Relaxed surfaces of YAlSe3 (Cmc21)

Miller indices refer to the conventional cell with roughly a = 4.0 Å, b = 20.2 Å, c = 6.7 Å. A slab's termination, or an adsorbate's site, needn't be the most stable one. Unless it was free, the lattice is the bulk crystal's, which may come from another functional.

A (010) slab (4 Al, 12 Se and 4 Y atoms), relaxed in r2SCAN+rVV10:
20
Lattice="4.0001 0 0 0 6.6087 0 0 0 33.6018" pbc="T T F"
Se 0 5.224 7.688
Se 2 1.874 8.559
Al 2 6.146 8.737
Y 0 3.311 9.847
Se 2 5.088 10.924
Se 0 1.785 12.291
Y 2 0.009 13.365
Al 0 2.836 14.483
Se 0 5.176 14.649
Se 2 1.913 15.531
Se 2 5.217 18.071
Se 0 1.871 18.953
Al 0 6.141 19.118
Y 2 3.313 20.237
Se 0 5.089 21.311
Se 2 1.783 22.678
Y 0 0.007 23.754
Al 2 2.841 24.864
Se 2 5.179 25.043
Se 0 1.919 25.913

A (010) slab (6 Al, 18 Se and 6 Y atoms), relaxed in r2SCAN+rVV10 with the first 10 atoms held:
30
Lattice="4.0001 0 0 0 6.6087 0 0 0 43.9981" pbc="T T F"
Se 2 5.201 18.046
Se 0 1.896 18.909
Al 0 6.147 19.117
Y 2 3.308 20.234
Se 0 5.085 21.327
Se 2 1.78 22.671
Y 0 0.004 23.764
Al 2 2.842 24.881
Se 2 5.2 25.089
Se 0 1.897 25.952
Se 0 5.224 7.688
Se 2 1.874 8.559
Al 2 6.146 8.737
Y 0 3.311 9.847
Se 2 5.088 10.924
Se 0 1.785 12.291
Y 2 0.009 13.365
Al 0 2.836 14.483
Se 0 5.176 14.649
Se 2 1.913 15.531
Se 0 5.217 28.467
Se 2 1.871 29.349
Al 2 6.141 29.515
Y 0 3.313 30.633
Se 2 5.089 31.707
Se 0 1.783 33.074
Y 2 0.007 34.151
Al 0 2.841 35.261
Se 0 5.179 35.439
Se 2 1.919 36.31
